Relaxed crystal structures

LaGeBi (Cmcm), relaxed in r2SCAN+rVV10:
{"group": "Cmcm", "cell": {"a": 4.551, "b": 17.757, "c": 4.205}, "sites": [["La", "4c", 0, 0.0976, 0.25], ["Ge", "4c", 0, 0.4559, 0.25], ["Bi", "4c", 0, 0.7472, 0.25]]}
